Relaxed structures: Au(001) on Ga2O3(0001) (corundum structure)

The metal film is strained to fit the substrate, and the learned potential PET-MAD placed it. DFT then relaxed the substrate's upper half and the film's two nearest planes, with the rest of the film rigid.

The substrate's slab alone (40 Ga and 60 O atoms), relaxed in r2SCAN+rVV10:
100
Lattice="0 8.6161 0 -12.4362 4.308 0 0 0 26.5392" pbc="T T F"
Ga -4.977 2.869 5.5
Ga -0.002 2.869 5.5
Ga -7.464 7.177 5.5
Ga -2.49 7.177 5.5
Ga -9.951 11.486 5.5
O -0.939 1.371 5.609
O -3.21 2.808 5.609
O -10.78 4.431 5.609
O -5.806 4.431 5.609
O -0.831 4.431 5.609
O -8.401 5.679 5.609
O -3.426 5.679 5.609
O -10.672 7.115 5.609
O -5.697 7.115 5.609
O -0.723 7.115 5.609
O -8.293 8.739 5.609
O -3.319 8.739 5.609
O -10.888 9.987 5.609
O -5.914 9.987 5.609
O -8.185 11.424 5.609
Ga -7.463 4.306 6.5
Ga -2.489 4.306 6.5
Ga -9.951 8.614 6.5
Ga -4.976 8.614 6.5
Ga -0.002 8.614 6.5
Ga -2.489 1.434 6.855
Ga -9.951 5.742 6.855
Ga -4.976 5.742 6.855
Ga -0.002 5.742 6.855
Ga -7.463 10.05 6.855
O -6.695 2.973 7.846
O -1.72 2.973 7.846
O -9.001 4.309 7.846
O -4.027 4.309 7.846
O -11.666 5.638 7.846
O -6.692 5.638 7.846
O -1.717 5.638 7.846
O -9.182 7.281 7.846
O -4.208 7.281 7.846
O -11.489 8.617 7.846
O -6.514 8.617 7.846
O -1.54 8.617 7.846
O -9.179 9.946 7.846
O -4.205 9.946 7.846
O -11.669 11.589 7.846
Ga -4.974 2.872 8.686
Ga 0 2.872 8.686
Ga -7.462 7.18 8.686
Ga -2.487 7.18 8.686
Ga -9.949 11.488 8.686
Ga 0 0 9.24
Ga -7.462 4.308 9.24
Ga -2.487 4.308 9.24
Ga -9.949 8.616 9.24
Ga -4.974 8.616 9.24
O -0.769 1.537 10.102
O -3.435 2.873 10.102
O -10.72 4.205 10.102
O -5.746 4.205 10.102
O -0.771 4.205 10.102
O -8.231 5.845 10.102
O -3.256 5.845 10.102
O -10.896 7.181 10.102
O -5.922 7.181 10.102
O -0.947 7.181 10.102
O -8.233 8.513 10.102
O -3.259 8.513 10.102
O -10.718 10.153 10.102
O -5.744 10.153 10.102
O -8.409 11.489 10.102
Ga -2.487 1.435 11.093
Ga -9.949 5.744 11.093
Ga -4.975 5.744 11.093
Ga 0 5.744 11.093
Ga -7.462 10.052 11.093
Ga -4.975 2.871 11.454
Ga 0 2.871 11.454
Ga -7.462 7.179 11.454
Ga -2.488 7.179 11.454
Ga -9.949 11.488 11.454
O -4.037 1.498 12.338
O -6.633 2.745 12.338
O -1.659 2.745 12.338
O -9.229 4.371 12.338
O -4.255 4.371 12.338
O -11.498 5.806 12.338
O -6.524 5.806 12.338
O -1.549 5.806 12.338
O -9.121 7.053 12.338
O -4.146 7.053 12.338
O -11.716 8.679 12.338
O -6.742 8.679 12.338
O -1.768 8.679 12.338
O -9.011 10.114 12.338
O -11.608 11.362 12.338
Ga -0.001 -0.001 12.436
Ga -7.462 4.307 12.436
Ga -2.488 4.307 12.436
Ga -9.95 8.616 12.436
Ga -4.975 8.616 12.436

The strained film alone (48 Au atoms), relaxed in r2SCAN+rVV10:
48
Lattice="0 8.6161 0 -12.4362 4.308 0 0 0 26.5392" pbc="T T F"
Au -5.434 2.334 15.011
Au -1.289 2.334 15.011
Au -11.653 4.488 15.011
Au -7.507 4.488 15.011
Au -3.362 4.488 15.011
Au -9.58 6.642 15.011
Au -5.434 6.642 15.011
Au -1.289 6.642 15.011
Au -11.653 8.796 15.011
Au -7.507 8.796 15.011
Au -3.362 8.796 15.011
Au -9.58 10.95 15.011
Au -3.36 2.336 16.92
Au -9.578 4.49 16.92
Au -5.433 4.49 16.92
Au -1.287 4.49 16.92
Au -11.651 6.644 16.92
Au -7.505 6.644 16.92
Au -3.36 6.644 16.92
Au -9.578 8.798 16.92
Au -5.433 8.798 16.92
Au -1.287 8.798 16.92
Au -11.651 10.952 16.92
Au -7.505 10.952 16.92
Au -5.428 2.342 18.857
Au -1.282 2.342 18.857
Au -11.646 4.496 18.857
Au -7.5 4.496 18.857
Au -3.355 4.496 18.857
Au -9.573 6.65 18.857
Au -5.428 6.65 18.857
Au -1.282 6.65 18.857
Au -11.646 8.804 18.857
Au -7.5 8.804 18.857
Au -3.355 8.804 18.857
Au -9.573 10.958 18.857
Au -3.355 2.342 20.907
Au -9.573 4.496 20.907
Au -5.428 4.496 20.907
Au -1.282 4.496 20.907
Au -11.646 6.65 20.907
Au -7.5 6.65 20.907
Au -3.355 6.65 20.907
Au -9.573 8.804 20.907
Au -5.428 8.804 20.907
Au -1.282 8.804 20.907
Au -11.646 10.958 20.907
Au -7.5 10.958 20.907
